Relaxed structures: Fd-3m Lu2Ti2O7(100) on I-42m Zr3GeO8(001)

1 cell of Lu2Ti2O7(100) on 2 of Zr3GeO8(001), with [01-1] along [110]; the film is strained by +0.8% and +0.8% in the plane and −0.4% along its normal. The learned potential PET-MAD placed the film on the substrate, for up to three pairs of terminations. DFT then relaxed up to 6 Å on each side of the interface, with the rest of the substrate held and the rest of the film rigid, and the same atoms of each slab alone.

The interface (8 Ge, 16 Lu, 120 O, 16 Ti and 24 Zr atoms), relaxed in r2SCAN+rVV10:
184
Lattice="5.0088 5.0088 0 -5.0088 5.0088 0 0 0 56" pbc="T T F"
O 1.334 1.342 6.779
O -1.346 3.671 6.777
O 3.663 3.671 6.777
O 1.334 6.351 6.779
Ge 2.499 2.505 7.484
Ge 2.499 7.514 7.484
Zr -0.006 5.011 7.714
Zr 5.003 5.011 7.714
O 1.418 3.585 8.446
O -1.429 6.434 8.445
O 3.58 6.434 8.445
O 1.418 8.594 8.446
O 0.961 0.966 9.381
O -0.971 4.044 9.379
O 4.038 4.044 9.379
O 0.961 5.975 9.381
Zr -0.002 2.507 10.27
Zr -2.508 5.012 10.27
Zr 2.501 5.012 10.27
Zr -0.002 7.516 10.27
O -1.531 1.532 11.201
O -3.479 3.48 11.199
O 1.53 3.48 11.199
O -1.531 6.541 11.201
O 1.069 1.069 11.963
O -1.069 3.94 11.963
O 3.94 3.94 11.963
O 1.069 6.078 11.963
Ge 0 0 12.9
Zr -2.504 2.504 12.9
Zr 2.504 2.504 12.9
Ge 0 5.009 12.9
O -1.069 1.069 13.837
O -3.94 3.94 13.837
O 1.069 3.94 13.837
O -1.069 6.078 13.837
O 1.519 1.519 14.562
O -1.519 3.49 14.562
O 3.49 3.49 14.562
O 1.519 6.528 14.562
Zr 0 2.504 15.513
Zr -2.504 5.009 15.513
Zr 2.504 5.009 15.513
Zr 0 7.513 15.513
O -0.985 0.985 16.465
O -4.023 4.023 16.465
O 0.985 4.023 16.465
O -0.985 5.994 16.465
O 1.435 1.435 17.19
O -1.435 3.573 17.19
O 3.573 3.573 17.19
O 1.435 6.444 17.19
Zr 0 0 18.127
Ge -2.504 2.504 18.127
Ge 2.504 2.504 18.127
Zr 0 5.009 18.127
O -1.435 1.435 19.064
O -3.573 3.573 19.064
O 1.435 3.573 19.064
O -1.435 6.444 19.064
O 0.986 0.986 19.789
O -0.986 4.023 19.789
O 4.023 4.023 19.789
O 0.986 5.994 19.789
Zr 0 2.504 20.741
Zr -2.504 5.009 20.741
Zr 2.504 5.009 20.741
Zr 0 7.513 20.741
O -1.506 1.506 21.687
O -3.5 3.499 21.682
O 1.527 3.481 21.703
O -1.529 6.538 21.696
O -1.06 3.945 22.373
O 1.064 6.068 22.374
O 1.075 1.078 22.471
O 3.93 3.933 22.47
Zr -2.505 2.504 23.295
Ge -0.011 5.019 23.319
Ge -0.005 0.004 23.38
Zr -2.499 7.507 23.428
O 1.043 3.965 24.308
O -1.069 6.078 24.272
O 3.937 6.079 24.3
O 1.069 8.947 24.279
O -1.522 3.498 24.89
O 1.51 6.529 24.891
O 1.514 1.538 25.169
O 3.468 3.493 25.169
Zr -0.07 2.566 25.938
Zr 2.437 5.075 25.938
Zr -2.517 4.91 25.968
Zr 0.094 7.521 25.968
O 0.996 9.017 26.904
O 1.183 3.821 27.033
O 3.918 6.095 26.959
O -1.176 6.18 26.981
O -1.316 3.753 27.422
O 1.251 6.32 27.422
Ti -0.069 5.071 28.2
Lu 2.942 7.07 28.646
O -0.965 5.966 29.636
O -0.293 3.389 29.656
O 1.611 5.296 29.656
O 1.759 8.251 29.928
O 4.06 5.949 30.297
Lu -2.076 4.612 30.942
Lu 0.389 7.079 30.941
Ti 0.199 2.296 30.985
Ti 2.704 4.803 30.986
O 1.618 3.383 31.807
O -3.743 5.855 31.95
O -0.859 8.74 31.948
O -0.941 3.063 32.18
O 1.935 5.942 32.183
O -0.889 5.89 32.282
O 1.604 8.405 32.767
Ti -4.638 4.637 33.27
Lu -2.161 7.186 33.33
Lu 0.307 4.692 33.472
Ti 2.852 7.156 33.498
O 4.094 5.914 34.207
O -1.338 3.421 34.609
O 1.589 3.409 34.618
O -3.43 5.497 34.627
O 1.603 6.333 34.629
O -0.497 8.406 34.608
O -0.913 5.915 35.028
Lu 0.334 2.156 35.855
Ti -2.168 4.662 35.853
Lu 2.841 4.66 35.855
Ti 0.336 7.166 35.856
O 1.59 8.419 36.682
O -0.9 3.831 37.08
O -3.004 5.9 37.103
O 1.17 5.926 37.101
O 4.092 5.913 37.093
O -0.926 7.998 37.083
O 1.589 3.408 37.504
Ti 0.337 4.663 38.329
Ti -2.171 7.163 38.329
Lu 2.843 7.169 38.328
Lu 0.335 9.67 38.331
O -0.915 5.914 39.156
O -0.497 3.398 39.556
O 1.579 5.497 39.576
O -3.406 6.333 39.577
O -1.338 8.43 39.557
O 1.589 8.418 39.566
O 4.096 5.915 39.976
Ti 0.336 2.157 40.805
Lu -2.168 4.66 40.804
Ti 2.84 4.662 40.802
Lu 0.334 7.165 40.804
O 1.59 3.411 41.63
O -0.926 2.989 42.031
O -3.838 5.926 42.049
O -0.917 5.913 42.041
O -0.9 8.84 42.028
O 2.005 5.9 42.051
O 1.589 8.417 42.453
Ti 0.353 9.659 43.146
Lu -2.182 7.183 43.228
Lu 0.32 4.667 43.351
Ti 2.873 7.117 43.387
O 4.108 5.899 43.937
O 1.618 3.383 44.434
O -3.457 5.518 44.48
O -0.521 8.457 44.47
O -1.274 3.344 44.737
O 1.656 6.279 44.739
O -0.88 5.879 44.887
Ti -2.344 4.768 45.689
Ti 0.22 7.342 45.684
Lu 0.406 2.119 45.777
Lu 2.882 4.59 45.778
O 1.544 8.457 46.555
O 4.221 5.788 46.889
O -2.788 5.981 46.92
O -1 7.788 46.903
O 1.404 3.593 47.114
Ti 2.451 2.548 48.3
Lu -4.704 4.709 48.252
O 1.353 1.39 49.178
O 3.62 3.643 49.17

The strained slab of Fd-3m Lu2Ti2O7(100) alone (16 Lu, 56 O and 16 Ti atoms), relaxed in r2SCAN+rVV10:
88
Lattice="5.0088 5.0088 0 -5.0088 5.0088 0 0 0 35.84" pbc="T T F"
O -1.197 3.921 7.13
O 1.078 6.188 7.138
Ti -0.084 5.076 7.992
Lu 2.796 7.215 8.031
O -1.106 6.094 9.21
O -0.286 3.484 9.363
O 1.495 5.272 9.374
O 1.746 8.254 9.435
O 4.006 5.989 9.726
Lu -2.087 4.604 10.523
Lu 0.386 7.075 10.52
Ti 0.163 2.275 10.576
Ti 2.711 4.826 10.579
O 1.613 3.375 11.417
O -3.768 5.842 11.527
O -0.855 8.757 11.526
O -0.96 3.03 11.783
O 1.957 5.951 11.789
O -0.888 5.878 11.851
O 1.599 8.4 12.321
Lu -2.178 7.177 12.906
Ti 0.368 9.629 12.864
Lu 0.317 4.672 13.041
Ti 2.849 7.15 13.104
O 4.09 5.907 13.799
O -1.341 3.415 14.2
O 1.586 3.403 14.21
O -3.433 5.491 14.219
O 1.6 6.327 14.22
O -0.501 8.4 14.199
O -0.917 5.909 14.619
Lu 0.331 2.15 15.447
Ti -2.172 4.656 15.445
Lu 2.838 4.654 15.447
Ti 0.333 7.16 15.448
O 1.586 8.413 16.273
O -0.904 3.825 16.672
O -3.007 5.894 16.694
O 1.167 5.92 16.692
O 4.089 5.907 16.684
O -0.93 7.992 16.674
O 1.586 3.402 17.096
Ti 0.333 4.657 17.921
Ti -2.175 7.157 17.921
Lu 2.839 7.163 17.919
Lu 0.331 9.664 17.922
O -0.918 5.908 18.747
O -0.501 3.391 19.147
O -1.341 8.424 19.149
O 1.575 5.491 19.167
O -3.409 6.327 19.169
O 1.586 8.412 19.158
O 4.092 5.908 19.567
Ti 0.332 2.151 20.396
Lu -2.171 4.654 20.395
Ti 2.837 4.656 20.393
Lu 0.331 7.159 20.395
O 1.586 3.405 21.221
O -0.93 2.983 21.623
O -3.842 5.92 21.64
O -0.92 5.907 21.633
O 2.001 5.894 21.643
O -0.904 8.834 21.62
O 1.586 8.41 22.044
Ti 0.35 9.653 22.738
Lu -2.185 7.176 22.819
Lu 0.316 4.661 22.942
Ti 2.869 7.111 22.978
O 4.104 5.893 23.529
O 1.614 3.377 24.026
O -3.46 5.512 24.071
O -0.524 8.451 24.061
O -1.278 3.338 24.328
O 1.652 6.273 24.33
O -0.883 5.873 24.478
Ti -2.348 4.762 25.281
Ti 0.216 7.336 25.276
Lu 0.403 2.113 25.368
Lu 2.879 4.584 25.37
O 1.54 8.451 26.146
O 4.218 5.782 26.481
O -2.792 5.974 26.512
O -1.003 7.782 26.494
O 1.4 3.587 26.706
Lu 0.302 9.712 27.843
Ti 2.448 2.542 27.892
O 1.35 1.384 28.769
O 3.616 3.637 28.762

The interface (8 Ge, 16 Lu, 120 O, 16 Ti and 24 Zr atoms), relaxed in r2SCAN+rVV10:
184
Lattice="5.0088 5.0088 0 -5.0088 5.0088 0 0 0 56" pbc="T T F"
O 1.163 1.177 6.719
O -1.17 3.853 6.72
O 3.839 3.853 6.72
O 1.163 6.186 6.719
Zr -0.005 2.514 7.677
Zr -2.511 5.018 7.676
Zr 2.498 5.018 7.676
Zr -0.005 7.523 7.677
O -1.504 1.508 8.569
O -3.507 3.511 8.567
O 1.502 3.511 8.567
O -1.504 6.517 8.569
O 1.074 1.077 9.394
O -1.073 3.934 9.394
O 1.074 6.085 9.394
O -1.073 8.943 9.394
Ge 0 0 10.305
Zr -2.505 2.506 10.281
Zr 2.503 2.506 10.281
Ge 0 5.009 10.305
O -1.078 1.078 11.217
O -3.929 3.932 11.217
O 1.079 3.932 11.217
O -1.078 6.087 11.217
O 1.519 1.519 11.96
O -1.519 3.49 11.96
O 3.49 3.49 11.96
O 1.519 6.528 11.96
Zr 0 2.504 12.912
Zr -2.504 5.009 12.912
Zr 2.504 5.009 12.912
Zr 0 7.513 12.912
O -0.985 0.985 13.864
O -4.023 4.023 13.864
O 0.985 4.023 13.864
O -0.985 5.994 13.864
O 1.435 1.435 14.589
O -1.435 3.573 14.589
O 3.573 3.573 14.589
O 1.435 6.444 14.589
Zr 0 0 15.526
Ge -2.504 2.504 15.526
Ge 2.504 2.504 15.526
Zr 0 5.009 15.526
O -1.435 1.435 16.463
O -3.573 3.573 16.463
O 1.435 3.573 16.463
O -1.435 6.444 16.463
O 0.986 0.986 17.188
O -0.986 4.023 17.188
O 4.023 4.023 17.188
O 0.986 5.994 17.188
Zr 0 2.504 18.139
Zr -2.504 5.009 18.139
Zr 2.504 5.009 18.139
Zr 0 7.513 18.139
O -1.519 1.519 19.091
O -3.49 3.49 19.091
O 1.519 3.49 19.091
O -1.519 6.528 19.091
O 1.069 1.069 19.816
O -1.069 3.94 19.816
O 3.94 3.94 19.816
O 1.069 6.078 19.816
Ge 0 0 20.753
Zr -2.504 2.504 20.753
Zr 2.504 2.504 20.753
Ge 0 5.009 20.753
O -1.063 1.074 21.68
O -3.93 3.947 21.676
O 1.058 3.93 21.683
O -1.083 6.064 21.681
O 1.506 6.516 22.373
O -1.512 8.504 22.4
O 1.532 1.534 22.478
O -1.53 3.472 22.482
Zr 2.518 5.027 23.331
Zr 0.01 7.518 23.343
Zr 0.007 2.508 23.415
Zr -2.487 5.017 23.401
O -4.018 4.022 24.285
O 1.024 4.032 24.311
O -0.955 5.996 24.3
O 4.032 5.975 24.289
O 1.473 6.483 24.97
O -1.428 8.542 25.048
O 1.4 1.421 25.214
O -1.382 3.6 25.224
Zr 0.14 5.09 25.939
Zr -0.056 9.932 25.951
Ge 2.503 2.518 26.074
Ge 2.46 7.539 26.056
O -1.403 6.429 26.932
O 3.542 6.413 26.907
O 1.34 8.597 26.897
O 1.483 3.653 26.962
O 1.101 6.024 27.502
O 4.063 4.181 27.64
Ti 2.654 5.226 28.358
Lu -0.218 7.372 28.551
O 3.63 6.219 29.643
O 2.892 3.607 29.688
O 1.162 5.55 29.843
O 0.905 8.474 29.964
O -1.359 6.179 30.295
Ti 2.477 2.486 31.02
Lu 4.741 4.84 30.97
Lu 2.245 7.29 31.001
Ti -0.038 5.037 31.064
O 1.049 3.598 31.867
O -1.488 3.968 32.015
O -3.61 6.072 31.972
O -1.398 8.291 32.206
O 3.551 6.109 32.318
O 0.704 6.166 32.275
O 1.051 8.634 32.809
Ti -2.719 4.853 33.326
Lu -0.181 2.401 33.37
Lu 2.343 4.914 33.512
Ti -0.206 7.394 33.557
O -1.448 6.151 34.259
O -1.866 3.634 34.659
O 1.057 3.646 34.67
O -3.942 5.734 34.679
O 1.043 6.57 34.681
O -1.025 8.667 34.66
O 3.559 6.152 35.079
Lu 2.312 2.393 35.907
Lu -0.195 4.897 35.907
Ti 4.814 4.899 35.905
Ti 2.31 7.403 35.908
O 1.056 8.656 36.733
O -1.436 3.226 37.135
O 3.546 4.068 37.132
O -1.446 6.15 37.145
O 0.641 1.128 37.155
O 1.476 6.163 37.152
O 1.057 3.645 37.556
Ti -0.191 2.391 38.381
Lu -2.698 4.898 38.383
Ti 2.309 4.9 38.381
Lu -0.197 7.406 38.38
O 3.561 6.151 39.207
O 1.043 1.561 39.629
O 3.143 3.634 39.608
O -1.025 3.658 39.609
O 1.067 5.734 39.627
O 1.057 8.655 39.618
O -1.45 6.152 40.028
Ti 2.31 2.394 40.856
Ti -0.194 4.899 40.853
Lu 4.814 4.896 40.855
Lu 2.312 7.402 40.855
O 1.056 3.648 41.682
O -1.463 4.068 42.08
O 0.641 6.137 42.103
O 3.563 6.15 42.093
O -3.533 6.163 42.101
O -1.436 8.235 42.083
O 1.057 8.653 42.504
Ti -2.716 4.887 43.198
Lu -0.181 2.411 43.279
Lu 2.326 4.904 43.403
Ti -0.227 7.354 43.438
O -1.462 6.136 43.989
O 1.028 3.619 44.486
O -1.842 3.685 44.522
O -3.915 5.755 44.532
O 0.99 6.516 44.79
O -1.088 8.59 44.789
O 3.526 6.116 44.938
Ti 4.99 5.005 45.741
Ti 2.426 7.579 45.736
Lu 2.24 2.356 45.828
Lu -0.236 4.827 45.83
O 1.102 8.694 46.606
O -1.576 6.025 46.941
O 0.426 1.208 46.972
O -1.363 3.016 46.954
O 1.242 3.83 47.166
Lu -2.668 4.946 48.304
Ti 0.195 2.785 48.352
O 1.293 1.627 49.229
O -0.974 3.88 49.222

The interface (8 Ge, 16 Lu, 120 O, 16 Ti and 24 Zr atoms), relaxed in r2SCAN+rVV10:
184
Lattice="5.0088 5.0088 0 -5.0088 5.0088 0 0 0 56" pbc="T T F"
O 1.334 1.342 6.726
O -1.346 3.671 6.725
O 3.663 3.671 6.725
O 1.334 6.351 6.726
Ge 2.499 2.505 7.432
Ge 2.499 7.514 7.432
Zr -0.006 5.011 7.662
Zr 5.003 5.011 7.662
O 1.418 3.585 8.394
O -1.429 6.434 8.393
O 3.58 6.434 8.393
O 1.418 8.594 8.394
O 0.961 0.966 9.328
O -0.971 4.044 9.327
O 4.038 4.044 9.327
O 0.961 5.975 9.328
Zr -0.002 2.507 10.218
Zr -2.508 5.012 10.218
Zr 2.501 5.012 10.218
Zr -0.002 7.516 10.218
O -1.531 1.532 11.148
O -3.479 3.48 11.147
O 1.53 3.48 11.147
O -1.531 6.541 11.148
O 1.069 1.069 11.91
O -1.069 3.94 11.91
O 3.94 3.94 11.91
O 1.069 6.078 11.91
Ge 0 0 12.847
Zr -2.504 2.504 12.847
Zr 2.504 2.504 12.847
Ge 0 5.009 12.847
O -1.069 1.069 13.784
O -3.94 3.94 13.784
O 1.069 3.94 13.784
O -1.069 6.078 13.784
O 1.519 1.519 14.509
O -1.519 3.49 14.509
O 3.49 3.49 14.509
O 1.519 6.528 14.509
Zr 0 2.504 15.461
Zr -2.504 5.009 15.461
Zr 2.504 5.009 15.461
Zr 0 7.513 15.461
O -0.985 0.985 16.413
O -4.023 4.023 16.413
O 0.985 4.023 16.413
O -0.985 5.994 16.413
O 1.435 1.435 17.138
O -1.435 3.573 17.138
O 3.573 3.573 17.138
O 1.435 6.444 17.138
Zr 0 0 18.075
Ge -2.504 2.504 18.075
Ge 2.504 2.504 18.075
Zr 0 5.009 18.075
O -1.435 1.435 19.012
O -3.573 3.573 19.012
O 1.435 3.573 19.012
O -1.435 6.444 19.012
O 0.986 0.986 19.736
O -0.986 4.023 19.736
O 4.023 4.023 19.736
O 0.986 5.994 19.736
Zr 0 2.504 20.688
Zr -2.504 5.009 20.688
Zr 2.504 5.009 20.688
Zr 0 7.513 20.688
O -3.489 3.489 21.648
O 1.516 3.498 21.64
O -1.517 6.525 21.622
O 3.472 6.536 21.639
O -1.062 8.948 22.326
O 1.06 1.076 22.37
O -1.065 3.91 22.38
O 1.071 6.095 22.419
Ge -0.012 5.003 23.302
Zr -2.474 7.511 23.279
Ge -0.004 10.002 23.282
Zr 2.461 7.511 23.353
O -3.935 3.956 24.233
O 1.098 3.99 24.246
O -1.097 6.067 24.182
O 3.922 6.061 24.223
O -1.449 8.516 24.861
O 1.538 1.537 24.967
O -1.51 3.522 24.976
O 1.534 6.583 25.248
Zr 0.028 2.555 25.79
Zr 2.64 4.966 25.915
Zr -2.433 5.074 25.874
Zr -0.045 7.659 26.088
O -1.086 6.117 26.849
O -0.98 1.284 26.895
O 1.198 3.722 26.924
O -3.79 4.113 26.995
O 3.641 3.817 27.378
Ti 2.157 3.163 28.663
Lu 4.873 5.143 28.699
O -3.156 6.432 29.159
O 0.888 3.988 29.581
O 0.484 6.703 29.717
O -1.239 1.536 29.841
O 3.435 3.84 29.812
O -3.981 4.31 30.322
Lu 2.059 5.597 30.729
Ti -0.138 7.839 30.9
Ti -2.802 5.603 30.961
Lu -0.333 2.938 31.104
O -1.473 6.757 31.83
O -1.881 4.248 31.93
O 1.032 1.454 32.021
O 1.054 4.309 32.218
O 1.107 7.147 32.174
O 4.043 4.26 32.26
O -1.388 1.871 32.772
Ti -0.224 0.484 33.395
Ti -2.665 3.079 33.425
Lu 2.4 3.135 33.382
Lu -0.073 5.605 33.463
O -3.909 4.343 34.231
O 0.678 1.851 34.632
O -1.404 6.847 34.642
O 1.518 6.836 34.631
O -1.415 3.926 34.651
O 3.618 4.763 34.653
O 1.102 4.344 35.051
Ti -0.153 3.091 35.877
Lu -2.659 5.595 35.879
Ti 2.351 5.596 35.88
Lu -0.152 8.098 35.879
O -1.404 1.84 36.705
O 1.115 2.261 37.104
O -3.91 4.342 37.117
O -0.989 4.33 37.127
O 3.185 4.356 37.124
O 1.089 6.428 37.107
O -1.404 6.846 37.528
Lu -0.151 0.59 38.352
Lu -2.659 3.09 38.355
Ti 2.352 3.092 38.353
Ti -0.156 5.593 38.353
O 1.1 4.343 39.179
O -1.405 1.839 39.59
O 1.518 1.827 39.579
O 3.594 3.926 39.599
O -1.391 4.763 39.601
O 0.678 6.859 39.581
O -3.907 4.344 40
Lu -0.152 3.089 40.827
Ti -2.658 5.596 40.828
Lu 2.349 5.595 40.827
Ti -0.153 8.1 40.825
O -1.404 6.849 41.654
O 1.089 1.419 42.055
O 1.099 4.342 42.065
O 4.02 4.33 42.075
O -1.823 4.356 42.073
O 1.115 7.27 42.052
O -1.404 1.837 42.476
Lu 2.371 3.018 43.233
Ti -0.126 0.586 43.308
Ti -2.544 3.155 43.307
Lu -0.177 5.571 43.343
O -3.938 4.319 43.912
O -1.232 3.84 44.377
O 0.863 1.844 44.56
O -1.322 6.954 44.574
O 1.271 4.498 44.809
O 1.552 7.008 44.791
O 3.784 4.902 44.868
Ti 0.162 3.179 45.71
Lu 0.039 8.348 45.706
Ti 2.41 5.813 45.828
Lu -2.626 6.133 46.158
O -1.262 1.999 46.428
O -0.857 4.63 46.713
O 1.33 2.786 46.972
O -3.584 4.347 46.994
O -0.952 7.141 47.368
O 1.673 6.099 47.601
Lu -2.102 3.269 47.916
Ti -0.154 5.67 48.033
O -1.027 4.66 49.222

The strained slab of Fd-3m Lu2Ti2O7(100) alone (16 Lu, 56 O and 16 Ti atoms), relaxed in r2SCAN+rVV10:
88
Lattice="5.0088 5.0088 0 -5.0088 5.0088 0 0 0 35.84" pbc="T T F"
O 3.24 4.053 7.102
Ti 2.232 3.155 8.278
Lu 4.637 5.074 8.391
O -3.175 6.337 8.704
O 0.778 3.954 8.98
O 0.191 6.662 9.317
O -1.406 1.529 9.357
O 3.297 3.833 9.588
O -4.106 4.258 9.866
Lu 1.815 5.594 10.176
Ti -2.877 5.574 10.458
Lu -0.397 2.923 10.615
Ti -0.248 7.814 10.58
O -1.974 4.183 11.409
O 0.937 1.424 11.502
O -1.566 6.704 11.487
O 0.984 4.288 11.735
O 1.082 7.098 11.728
O 4.075 4.205 11.911
O -1.385 1.902 12.369
Ti -0.219 0.509 12.968
Ti -2.662 3.104 12.969
Lu 2.381 3.154 12.952
Lu -0.063 5.621 13.063
O -3.912 4.372 13.798
O 0.674 1.879 14.2
O -1.418 3.955 14.218
O 3.615 4.792 14.22
O -1.408 6.876 14.209
O 1.515 6.865 14.198
O 1.098 4.373 14.618
Ti -0.157 3.12 15.444
Lu -2.663 5.623 15.446
Ti 2.348 5.625 15.447
Lu -0.156 8.127 15.446
O -1.408 1.869 16.273
O 1.111 2.29 16.671
O -3.914 4.371 16.684
O -0.992 4.359 16.694
O 3.182 4.385 16.692
O 1.085 6.457 16.674
O -1.408 6.875 17.095
Lu -0.155 0.618 17.919
Lu -2.662 3.119 17.922
Ti 2.348 3.121 17.92
Ti -0.16 5.621 17.92
O 1.097 4.372 18.747
O 1.515 1.856 19.147
O 0.674 6.888 19.148
O -1.408 1.867 19.157
O 3.59 3.955 19.166
O -1.394 4.792 19.168
O -3.911 4.373 19.567
Lu -0.156 3.118 20.395
Ti -2.661 5.625 20.396
Lu 2.346 5.623 20.395
Ti -0.157 8.129 20.392
O -1.408 6.878 21.221
O 1.085 1.448 21.622
O -1.827 4.385 21.64
O 1.095 4.371 21.632
O 4.016 4.359 21.642
O 1.111 7.298 21.619
O -1.408 1.866 22.044
Lu 2.367 3.047 22.8
Ti -0.129 0.614 22.875
Ti -2.548 3.184 22.874
Lu -0.181 5.6 22.91
O -3.942 4.348 23.479
O -1.236 3.869 23.944
O 0.86 1.873 24.127
O -1.326 6.983 24.142
O 1.267 4.527 24.377
O 3.781 4.931 24.436
O 1.548 7.037 24.358
Ti 0.158 3.207 25.277
Lu 0.035 8.377 25.274
Ti 2.407 5.842 25.395
Lu -2.629 6.162 25.725
O -1.265 2.027 25.995
O -0.86 4.659 26.28
O 1.326 2.815 26.54
O -3.588 4.376 26.561
O -0.955 7.17 26.935
O 1.669 6.127 27.169
Lu -2.105 3.298 27.483
Ti -0.157 5.698 27.6
O -1.03 4.689 28.789
